Relaxed structures from a DFT study of the aqueous equilibrium [Al(H3SiO4)(H2O)5]²⁺ ⇌ [Al(H3SiO4)(OH)(H2O)4]⁺ + H⁺; ligand, in any protonation state: silicate

They can include metastable forms and fragments. Learned potentials proposed many of the starting structures.

A dissolved species (1 Al, 13 H, 9 O and 1 Si atoms, charge +2, singlet), relaxed in B3LYP-D4 in a continuum of water:
24
pbc="F F F"
Al -0.632 0.6 -0.296
O 0.48 -0.707 -0.782
Si 1.433 -1.686 0.038
O 0.44 -2.525 1.056
O 2.267 -2.789 -0.828
O 2.443 -0.686 0.89
O -1.417 -0.508 1.089
O -0.04 1.739 -1.735
O -2.1 0.07 -1.45
O 0.646 1.36 0.971
O -1.779 2.049 0.262
H 0.79 -3.138 1.72
H 3.015 -2.502 -1.374
H 3.068 -1.04 1.54
H -0.929 -1.338 1.312
H -1.75 -0.119 1.914
H 0.847 1.592 -2.105
H -0.199 2.698 -1.719
H -2.58 -0.748 -1.236
H -1.967 0.079 -2.413
H 1.463 0.815 1.096
H 0.921 2.287 0.881
H -2.723 2.039 0.029
H -1.698 2.458 1.141

A dissolved species (1 Al, 13 H, 9 O and 1 Si atoms, charge +2, singlet), relaxed in B3LYP-D4 in a continuum of water:
24
pbc="F F F"
Al -0.615 0.547 -0.336
O 0.546 -0.737 -0.767
Si 1.496 -1.684 0.093
O 0.492 -2.532 1.094
O 2.382 -2.778 -0.731
O 2.457 -0.651 0.962
O -1.409 -0.558 1.045
O -0.01 1.674 -1.779
O -2.002 -0.084 -1.533
O 0.611 1.355 0.956
O -1.799 1.989 0.172
H 0.837 -3.12 1.783
H 3.134 -2.479 -1.265
H 3.07 -0.982 1.636
H -0.907 -1.373 1.291
H -1.766 -0.164 1.858
H 0.869 1.504 -2.158
H -0.145 2.637 -1.761
H -2.809 -0.49 -1.174
H -2.257 0.432 -2.317
H 1.435 0.829 1.111
H 0.871 2.286 0.855
H -2.738 1.966 -0.08
H -1.742 2.412 1.046

A dissolved species (1 Al, 13 H, 9 O and 1 Si atoms, charge +2, singlet), relaxed in B3LYP-D4 in a continuum of water:
24
pbc="F F F"
Al 0.528 -0.306 -0.652
O -0.853 0.734 -0.209
Si -1.538 1.087 1.189
O -1.975 -0.382 1.815
O -2.763 2.161 1.116
O -0.429 1.708 2.248
O -0.377 -0.985 -2.214
O 1.381 0.984 -1.828
O 1.999 -1.472 -1.11
O -0.079 -1.786 0.464
O 1.598 0.403 0.805
H -2.28 -0.456 2.732
H -3.472 2.039 0.466
H -0.318 2.669 2.321
H -0.096 -1.813 -2.638
H -1.349 -0.958 -2.233
H 1.779 1.778 -1.432
H 0.896 1.273 -2.62
H 2.788 -1.106 -1.545
H 2.293 -2.184 -0.517
H -0.839 -1.543 1.052
H -0.291 -2.639 0.05
H 1.131 0.937 1.49
H 2.265 -0.145 1.252

A dissolved species with 12 outer waters (1 Al, 37 H, 21 O and 1 Si atoms, charge +2, singlet), relaxed in B3LYP-D4 in a continuum of water:
60
pbc="F F F"
Al 0.502 0.427 -0.055
O -1.012 1.393 0.072
Si -2.07 1.661 1.232
O -2.746 0.176 1.538
O -3.199 2.794 0.951
O -1.182 2.166 2.539
O -0.198 -0.687 -1.445
O 1.252 1.545 -1.421
O 2.116 -0.585 -0.003
O -0.155 -0.896 1.297
O 1.273 1.515 1.407
H -3.441 0.076 2.242
H -3.788 2.715 0.149
H -1.601 2.363 3.389
H 0.275 -1.523 -1.707
H -1.155 -0.92 -1.308
H 1.735 2.352 -1.099
H 0.565 1.854 -2.085
H 2.655 -0.812 -0.812
H 2.703 -0.526 0.787
H -1.115 -0.804 1.49
H -0.008 -1.856 1.021
H 0.586 1.834 2.036
H 2.008 1.1 1.932
O -2.8 -1.071 -0.945
H -3.254 -1.924 -1.015
H -2.924 -0.755 -0.02
O 5.888 -2.432 -1.792
H 5.904 -3.398 -1.888
H 6.24 -2.27 -0.902
O -0.63 2.328 -3.113
H -0.398 2.198 -4.045
H -1.471 1.826 -2.983
O 2.411 3.623 -0.176
H 3.38 3.666 -0.197
H 2.195 3.127 0.637
O -3.045 1.012 -2.733
H -3.42 0.7 -3.571
H -2.997 0.215 -2.152
O -4.689 2.637 -1.258
H -4.156 2.05 -1.85
H -5.532 2.175 -1.133
O 3.417 -1.379 -2.157
H 3.489 -0.749 -2.891
H 4.325 -1.76 -2.026
O 1.169 -2.91 -2.033
H 0.941 -3.422 -2.824
H 2.05 -2.497 -2.203
O 0.232 -3.378 0.535
H 0.883 -3.839 1.085
H 0.634 -3.331 -0.363
O 3.159 -0.061 2.428
H 4.01 0.138 2.846
H 2.605 -0.553 3.086
O 1.142 -1.18 3.813
H 1.145 -2.13 4.004
H 0.61 -1.087 2.993
O -4.6 -0.011 3.464
H -5.489 -0.205 3.128
H -4.422 -0.715 4.108

A dissolved species (1 Al, 12 H, 9 O and 1 Si atoms, charge +1, singlet), relaxed in B3LYP-D4 in a continuum of water:
23
pbc="F F F"
Al 1.103 -0.047 -0.166
O -0.499 -0.758 0.272
Si -1.99 -0.221 0.383
O -2.393 0.368 -1.109
O -3.132 -1.33 0.763
O -1.947 1.001 1.502
O 0.255 0.85 -1.736
O 2.703 0.634 -0.547
O 1.877 -0.966 1.408
O 0.714 1.509 1.014
O 1.408 -1.641 -1.315
H -3.218 0.856 -1.248
H -3.126 -1.724 1.649
H -2.738 1.525 1.7
H 0.556 1.745 -1.962
H -0.73 0.854 -1.757
H 2.951 0.671 -1.479
H 1.391 -1.725 1.769
H 2.815 -1.215 1.375
H -0.216 1.609 1.323
H 1.031 2.383 0.738
H 0.866 -2.426 -1.133
H 2.32 -1.95 -1.444

A dissolved species (1 Al, 10 H, 8 O and 1 Si atoms, charge +1, singlet), relaxed in B3LYP-D4 in a continuum of water:
20
pbc="F F F"
Al 1.067 0.163 0.387
O -0.461 -0.683 0.35
Si -2.014 -0.619 -0.018
O -2.493 -1.713 -1.14
O -3.015 -0.981 1.226
O -2.239 0.934 -0.557
O 1.793 1.031 1.712
O 2.073 -0.027 -1.2
O 1.945 -1.468 1.024
O 0.296 1.73 -0.507
H 1.632 1.981 1.778
H -2.053 -1.707 -2.003
H -0.692 1.707 -0.605
H 2.896 -1.463 1.224
H 2.846 -0.608 -1.295
H -2.91 -0.494 2.057
H -3.096 1.228 -0.899
H 0.558 2.629 -0.25
H 2.118 0.674 -1.873
H 1.749 -2.314 0.589

A dissolved species (1 Al, 12 H, 9 O and 1 Si atoms, charge +1, singlet), relaxed in B3LYP-D4 in a continuum of water:
23
pbc="F F F"
Al 0.496 -0.731 -0.716
O -0.735 -0.353 0.553
Si -1.203 0.955 1.324
O -1.716 2.011 0.154
O -2.349 0.743 2.473
O 0.131 1.552 2.098
O -0.186 0.808 -1.782
O 1.079 -2.251 0.426
O 1.823 0.436 0.223
O 1.65 -1.15 -2.005
O -0.844 -1.883 -1.597
H -1.967 2.919 0.378
H -3.243 0.483 2.2
H 0.112 2.42 2.528
H 0.444 1.298 -2.334
H -0.746 1.463 -1.305
H 0.93 -2.168 1.383
H 1.981 -2.591 0.307
H 1.468 0.981 0.964
H 2.389 1.013 -0.315
H 2.589 -1.113 -1.783
H -1.582 -2.207 -1.056
H -0.518 -2.635 -2.118

A dissolved species (1 Al, 12 H, 9 O and 1 Si atoms, charge +1, singlet), relaxed in B3LYP-D4 in a continuum of water:
23
pbc="F F F"
Al 1.095 -0.021 -0.121
O -0.498 -0.782 0.266
Si -2.008 -0.281 0.308
O -2.482 0.377 -1.135
O -3.106 -1.44 0.662
O -2.021 0.976 1.385
O 0.248 0.928 -1.668
O 2.684 0.707 -0.459
O 1.877 -1.015 1.401
O 0.655 1.482 1.108
O 1.449 -1.556 -1.33
H -2.882 -0.197 -1.806
H -2.927 -2.05 1.394
H -2.806 1.538 1.47
H 0.53 1.838 -1.856
H -0.732 0.904 -1.738
H 2.947 0.773 -1.386
H 2.704 -0.677 1.783
H 1.292 -1.237 2.144
H -0.298 1.568 1.348
H 0.982 2.365 0.873
H 0.928 -2.363 -1.182
H 2.37 -1.834 -1.461

A dissolved species (1 Al, 10 H, 8 O and 1 Si atoms, charge +1, singlet), relaxed in B3LYP-D4 in a continuum of water:
20
pbc="F F F"
Al 0.339 -0.155 -0.006
O -0.896 0.45 1.23
Si -1.934 0.879 0.042
O -0.969 0.399 -1.189
O -2.382 2.465 0.024
O -3.422 0.173 0.098
O 1.727 -0.538 1.298
O -0.329 -2.012 0.174
O 1.501 -0.927 -1.359
O 1.294 1.574 -0.197
H -1.669 3.119 -0.005
H -3.447 -0.795 0.1
H 1.506 -0.335 2.223
H 2.156 -1.411 1.298
H 0.24 -2.758 -0.079
H -0.74 -2.246 1.023
H 2.44 -0.674 -1.382
H 1.178 -0.885 -2.276
H 2.24 1.632 0.017
H 1.166 2.047 -1.036

A dissolved species with 12 outer waters (1 Al, 36 H, 21 O and 1 Si atoms, charge +1, singlet), relaxed in B3LYP-D4 in a continuum of water:
59
pbc="F F F"
Al 1.266 -0.022 -0.493
O -0.461 -0.589 -0.281
Si -1.867 0.122 0.047
O -2.359 1.103 -1.175
O -3.032 -0.991 0.322
O -1.603 1.093 1.358
O 0.611 1.347 -1.773
O 2.984 0.583 -0.709
O 1.861 -1.435 0.725
O 1.066 1.171 1.038
O 1.477 -1.246 -2.036
H -2.728 0.674 -2.003
H -2.771 -1.717 0.94
H -2.089 1.961 1.476
H 0.839 2.308 -1.621
H -0.352 1.328 -1.922
H 3.237 0.732 -1.631
H 1.332 -2.284 0.784
H 2.825 -1.661 0.648
H 0.138 1.36 1.316
H 1.61 1.991 1.062
H 0.844 -2.013 -2.036
H 2.367 -1.608 -2.173
O -1.1 -0.614 3.576
H -0.115 -0.684 3.595
H -1.286 0.084 2.914
O -3.303 -0.122 -3.324
H -3.187 -1.099 -3.189
H -2.787 0.087 -4.118
O -0.574 -2.903 -1.582
H -0.693 -2.073 -1.045
H -0.29 -3.547 -0.905
O -2.747 3.476 1.516
H -2.337 4.04 2.19
H -2.371 3.78 0.65
O 0.38 -3.641 0.961
H -0.449 -3.385 1.442
H 0.777 -4.358 1.479
O 2.991 2.971 0.461
H 3.21 2.108 0.003
H 3.768 3.237 0.973
O -3.022 -2.787 -2.817
H -2.142 -2.939 -2.392
H -3.022 -3.342 -3.611
O -1.757 3.844 -0.997
H -0.78 3.905 -1.023
H -1.956 2.899 -1.176
O 1.648 -0.917 3.507
H 2.101 -0.093 3.741
H 1.774 -1.006 2.538
O 1.106 3.908 -1.24
H 1.457 4.443 -1.968
H 1.853 3.785 -0.605
O 4.495 -1.423 0.217
H 4.119 -0.576 -0.152
H 5.045 -1.159 0.969
O -1.915 -2.735 2.132
H -1.633 -2.019 2.768
H -2.456 -3.354 2.646
